Relaxed structures: Ba2ScO3F

A uniaxial stress strained Ba2ScO3F along [001]. Positive strain is tensile. Indices refer to the conventional cell of the ordered crystal (P4/nmm). The atoms and the rest of the lattice relaxed, so that the only stress is the imposed one.

Ba2ScO3F (P4/nmm), relaxed in SG4 (VASP):
{"group": "P4/nmm", "origin": 2, "cell": {"a": 4.117, "c": 13.557}, "sites": [["Ba", "2c", 0.25, 0.25, 0.6216], ["Ba", "2c", 0.25, 0.25, 0.8961], ["F", "2c", 0.25, 0.25, 0.4218], ["O", "2c", 0.25, 0.25, 0.088], ["O", "4f", 0.25, 0.75, 0.2567], ["Sc", "2c", 0.25, 0.25, 0.2349]]}

Ba2ScO3F (P4/nmm), relaxed in r2SCAN+SOC (our DFT code):
{"group": "P4/nmm", "origin": 2, "cell": {"a": 4.137, "c": 13.691}, "sites": [["Ba", "2c", 0.25, 0.25, 0.6208], ["Ba", "2c", 0.25, 0.25, 0.8963], ["F", "2c", 0.25, 0.25, 0.4209], ["O", "2c", 0.25, 0.25, 0.0894], ["O", "4f", 0.25, 0.75, 0.2568], ["Sc", "2c", 0.25, 0.25, 0.2353]]}

Ba2ScO3F (P4/nmm), relaxed in vdW-DF-C09 (SIESTA):
{"group": "P4/nmm", "origin": 2, "cell": {"a": 4.11, "c": 13.65}, "sites": [["Ba", "2c", 0.25, 0.25, 0.6198], ["Ba", "2c", 0.25, 0.25, 0.8957], ["F", "2c", 0.25, 0.25, 0.4209], ["O", "2c", 0.25, 0.25, 0.0889], ["O", "4f", 0.25, 0.75, 0.2569], ["Sc", "2c", 0.25, 0.25, 0.235]]}

Ba2ScO3F (P4/nmm), -0.8% uniaxial strain along [001], relaxed in HSE06 (our DFT code):
{"group": "P4/nmm", "origin": 2, "cell": {"a": 4.142, "c": 13.59}, "sites": [["Ba", "2c", 0.25, 0.25, 0.6217], ["Ba", "2c", 0.25, 0.25, 0.8965], ["F", "2c", 0.25, 0.25, 0.4216], ["O", "2c", 0.25, 0.25, 0.089], ["O", "4f", 0.25, 0.75, 0.2564], ["Sc", "2c", 0.25, 0.25, 0.2351]]}

Ba2ScO3F (P4/nmm), -0.8% uniaxial strain along [001], relaxed in PBEsol (our DFT code):
{"group": "P4/nmm", "origin": 2, "cell": {"a": 4.118, "c": 13.442}, "sites": [["Ba", "2c", 0.25, 0.25, 0.6206], ["Ba", "2c", 0.25, 0.25, 0.8959], ["F", "2c", 0.25, 0.25, 0.4213], ["O", "2c", 0.25, 0.25, 0.0884], ["O", "4f", 0.25, 0.75, 0.2574], ["Sc", "2c", 0.25, 0.25, 0.236]]}

Ba2ScO3F (P4/nmm), -0.8% uniaxial strain along [001], relaxed in r2SCAN (our DFT code):
{"group": "P4/nmm", "origin": 2, "cell": {"a": 4.146, "c": 13.582}, "sites": [["Ba", "2c", 0.25, 0.25, 0.6204], ["Ba", "2c", 0.25, 0.25, 0.8961], ["F", "2c", 0.25, 0.25, 0.4205], ["O", "2c", 0.25, 0.25, 0.0893], ["O", "4f", 0.25, 0.75, 0.2572], ["Sc", "2c", 0.25, 0.25, 0.236]]}

Ba2ScO3F (P4/nmm), -0.8% uniaxial strain along [001], relaxed in r2SCAN+SOC (our DFT code):
{"group": "P4/nmm", "origin": 2, "cell": {"a": 4.146, "c": 13.582}, "sites": [["Ba", "2c", 0.25, 0.25, 0.6204], ["Ba", "2c", 0.25, 0.25, 0.8961], ["F", "2c", 0.25, 0.25, 0.4205], ["O", "2c", 0.25, 0.25, 0.0893], ["O", "4f", 0.25, 0.75, 0.2572], ["Sc", "2c", 0.25, 0.25, 0.236]]}

Ba2ScO3F (P4/nmm), -0.8% uniaxial strain along [001], relaxed in HSEsol (our DFT code):
{"group": "P4/nmm", "origin": 2, "cell": {"a": 4.105, "c": 13.406}, "sites": [["Ba", "2c", 0.25, 0.25, 0.6206], ["Ba", "2c", 0.25, 0.25, 0.8961], ["F", "2c", 0.25, 0.25, 0.4203], ["O", "2c", 0.25, 0.25, 0.089], ["O", "4f", 0.25, 0.75, 0.2576], ["Sc", "2c", 0.25, 0.25, 0.2365]]}

Ba2ScO3F (P4/nmm), -1.6% uniaxial strain along [001], relaxed in HSE06 (our DFT code):
{"group": "P4/nmm", "origin": 2, "cell": {"a": 4.151, "c": 13.48}, "sites": [["Ba", "2c", 0.25, 0.25, 0.6213], ["Ba", "2c", 0.25, 0.25, 0.8963], ["F", "2c", 0.25, 0.25, 0.4212], ["O", "2c", 0.25, 0.25, 0.0889], ["O", "4f", 0.25, 0.75, 0.2568], ["Sc", "2c", 0.25, 0.25, 0.2359]]}

Ba2ScO3F (P4/nmm), -1.6% uniaxial strain along [001], relaxed in PBEsol (our DFT code):
{"group": "P4/nmm", "origin": 2, "cell": {"a": 4.127, "c": 13.333}, "sites": [["Ba", "2c", 0.25, 0.25, 0.6203], ["Ba", "2c", 0.25, 0.25, 0.8956], ["F", "2c", 0.25, 0.25, 0.421], ["O", "2c", 0.25, 0.25, 0.0883], ["O", "4f", 0.25, 0.75, 0.2577], ["Sc", "2c", 0.25, 0.25, 0.2368]]}

Ba2ScO3F (P4/nmm), -1.6% uniaxial strain along [001], relaxed in r2SCAN (our DFT code):
{"group": "P4/nmm", "origin": 2, "cell": {"a": 4.155, "c": 13.473}, "sites": [["Ba", "2c", 0.25, 0.25, 0.6201], ["Ba", "2c", 0.25, 0.25, 0.8959], ["F", "2c", 0.25, 0.25, 0.4201], ["O", "2c", 0.25, 0.25, 0.0892], ["O", "4f", 0.25, 0.75, 0.2575], ["Sc", "2c", 0.25, 0.25, 0.2368]]}

Ba2ScO3F (P4/nmm), -1.6% uniaxial strain along [001], relaxed in r2SCAN+SOC (our DFT code):
{"group": "P4/nmm", "origin": 2, "cell": {"a": 4.155, "c": 13.473}, "sites": [["Ba", "2c", 0.25, 0.25, 0.6201], ["Ba", "2c", 0.25, 0.25, 0.8959], ["F", "2c", 0.25, 0.25, 0.4201], ["O", "2c", 0.25, 0.25, 0.0892], ["O", "4f", 0.25, 0.75, 0.2575], ["Sc", "2c", 0.25, 0.25, 0.2368]]}

Ba2ScO3F (P4/nmm), -1.6% uniaxial strain along [001], relaxed in HSEsol (our DFT code):
{"group": "P4/nmm", "origin": 2, "cell": {"a": 4.114, "c": 13.298}, "sites": [["Ba", "2c", 0.25, 0.25, 0.6203], ["Ba", "2c", 0.25, 0.25, 0.8959], ["F", "2c", 0.25, 0.25, 0.42], ["O", "2c", 0.25, 0.25, 0.0889], ["O", "4f", 0.25, 0.75, 0.2579], ["Sc", "2c", 0.25, 0.25, 0.2372]]}

Ba2ScO3F (P4/nmm), -2.4% uniaxial strain along [001], relaxed in HSE06 (our DFT code):
{"group": "P4/nmm", "origin": 2, "cell": {"a": 4.16, "c": 13.371}, "sites": [["Ba", "2c", 0.25, 0.25, 0.621], ["Ba", "2c", 0.25, 0.25, 0.8961], ["F", "2c", 0.25, 0.25, 0.4208], ["O", "2c", 0.25, 0.25, 0.0888], ["O", "4f", 0.25, 0.75, 0.2572], ["Sc", "2c", 0.25, 0.25, 0.2367]]}

Ba2ScO3F (P4/nmm), -2.4% uniaxial strain along [001], relaxed in PBEsol (our DFT code):
{"group": "P4/nmm", "origin": 2, "cell": {"a": 4.137, "c": 13.225}, "sites": [["Ba", "2c", 0.25, 0.25, 0.6201], ["Ba", "2c", 0.25, 0.25, 0.8953], ["F", "2c", 0.25, 0.25, 0.4207], ["O", "2c", 0.25, 0.25, 0.0882], ["O", "4f", 0.25, 0.75, 0.258], ["Sc", "2c", 0.25, 0.25, 0.2375]]}

Ba2ScO3F (P4/nmm), -2.4% uniaxial strain along [001], relaxed in r2SCAN (our DFT code):
{"group": "P4/nmm", "origin": 2, "cell": {"a": 4.164, "c": 13.363}, "sites": [["Ba", "2c", 0.25, 0.25, 0.6198], ["Ba", "2c", 0.25, 0.25, 0.8956], ["F", "2c", 0.25, 0.25, 0.4198], ["O", "2c", 0.25, 0.25, 0.0891], ["O", "4f", 0.25, 0.75, 0.2579], ["Sc", "2c", 0.25, 0.25, 0.2375]]}

Ba2ScO3F (P4/nmm), -2.4% uniaxial strain along [001], relaxed in SG4 (VASP):
{"group": "P4/nmm", "origin": 2, "cell": {"a": 4.145, "c": 13.233}, "sites": [["Ba", "2c", 0.25, 0.25, 0.6207], ["Ba", "2c", 0.25, 0.25, 0.8953], ["F", "2c", 0.25, 0.25, 0.4209], ["O", "2c", 0.25, 0.25, 0.0877], ["O", "4f", 0.25, 0.75, 0.2577], ["Sc", "2c", 0.25, 0.25, 0.2372]]}

Ba2ScO3F (P4/nmm), -2.4% uniaxial strain along [001], relaxed in r2SCAN+SOC (our DFT code):
{"group": "P4/nmm", "origin": 2, "cell": {"a": 4.164, "c": 13.363}, "sites": [["Ba", "2c", 0.25, 0.25, 0.6198], ["Ba", "2c", 0.25, 0.25, 0.8956], ["F", "2c", 0.25, 0.25, 0.4198], ["O", "2c", 0.25, 0.25, 0.0891], ["O", "4f", 0.25, 0.75, 0.2579], ["Sc", "2c", 0.25, 0.25, 0.2375]]}

Ba2ScO3F (P4/nmm), -2.4% uniaxial strain along [001], relaxed in HSEsol (our DFT code):
{"group": "P4/nmm", "origin": 2, "cell": {"a": 4.123, "c": 13.19}, "sites": [["Ba", "2c", 0.25, 0.25, 0.62], ["Ba", "2c", 0.25, 0.25, 0.8956], ["F", "2c", 0.25, 0.25, 0.4197], ["O", "2c", 0.25, 0.25, 0.0888], ["O", "4f", 0.25, 0.75, 0.2583], ["Sc", "2c", 0.25, 0.25, 0.2379]]}

Ba2ScO3F (P4/nmm), -2.4% uniaxial strain along [001], relaxed in vdW-DF-C09 (SIESTA):
{"group": "P4/nmm", "origin": 2, "cell": {"a": 4.136, "c": 13.322}, "sites": [["Ba", "2c", 0.25, 0.25, 0.6188], ["Ba", "2c", 0.25, 0.25, 0.8949], ["F", "2c", 0.25, 0.25, 0.4198], ["O", "2c", 0.25, 0.25, 0.0886], ["O", "4f", 0.25, 0.75, 0.2579], ["Sc", "2c", 0.25, 0.25, 0.2372]]}

Ba2ScO3F (P4/nmm), -2.4% uniaxial strain along [001], other dimensions held, relaxed in HSE06 (our DFT code):
{"group": "P4/nmm", "origin": 2, "cell": {"a": 4.133, "c": 13.371}, "sites": [["Ba", "2c", 0.25, 0.25, 0.6204], ["Ba", "2c", 0.25, 0.25, 0.8962], ["F", "2c", 0.25, 0.25, 0.4209], ["O", "2c", 0.25, 0.25, 0.0886], ["O", "4f", 0.25, 0.75, 0.2576], ["Sc", "2c", 0.25, 0.25, 0.2366]]}

Ba2ScO3F (P4/nmm), -2.4% uniaxial strain along [001], other dimensions held, relaxed in PBEsol (our DFT code):
{"group": "P4/nmm", "origin": 2, "cell": {"a": 4.109, "c": 13.225}, "sites": [["Ba", "2c", 0.25, 0.25, 0.6194], ["Ba", "2c", 0.25, 0.25, 0.8954], ["F", "2c", 0.25, 0.25, 0.4207], ["O", "2c", 0.25, 0.25, 0.088], ["O", "4f", 0.25, 0.75, 0.2584], ["Sc", "2c", 0.25, 0.25, 0.2374]]}

Ba2ScO3F (P4/nmm), -2.4% uniaxial strain along [001], other dimensions held, relaxed in r2SCAN (our DFT code):
{"group": "P4/nmm", "origin": 2, "cell": {"a": 4.137, "c": 13.363}, "sites": [["Ba", "2c", 0.25, 0.25, 0.6192], ["Ba", "2c", 0.25, 0.25, 0.8958], ["F", "2c", 0.25, 0.25, 0.4199], ["O", "2c", 0.25, 0.25, 0.0889], ["O", "4f", 0.25, 0.75, 0.2582], ["Sc", "2c", 0.25, 0.25, 0.2374]]}

Ba2ScO3F (P4/nmm), -2.4% uniaxial strain along [001], other dimensions held, relaxed in r2SCAN+SOC (our DFT code):
{"group": "P4/nmm", "origin": 2, "cell": {"a": 4.137, "c": 13.363}, "sites": [["Ba", "2c", 0.25, 0.25, 0.6192], ["Ba", "2c", 0.25, 0.25, 0.8958], ["F", "2c", 0.25, 0.25, 0.4199], ["O", "2c", 0.25, 0.25, 0.0889], ["O", "4f", 0.25, 0.75, 0.2582], ["Sc", "2c", 0.25, 0.25, 0.2374]]}

Ba2ScO3F (P4/nmm), -2.4% uniaxial strain along [001], other dimensions held, relaxed in HSEsol (our DFT code):
{"group": "P4/nmm", "origin": 2, "cell": {"a": 4.096, "c": 13.19}, "sites": [["Ba", "2c", 0.25, 0.25, 0.6194], ["Ba", "2c", 0.25, 0.25, 0.8957], ["F", "2c", 0.25, 0.25, 0.4198], ["O", "2c", 0.25, 0.25, 0.0886], ["O", "4f", 0.25, 0.75, 0.2586], ["Sc", "2c", 0.25, 0.25, 0.2379]]}
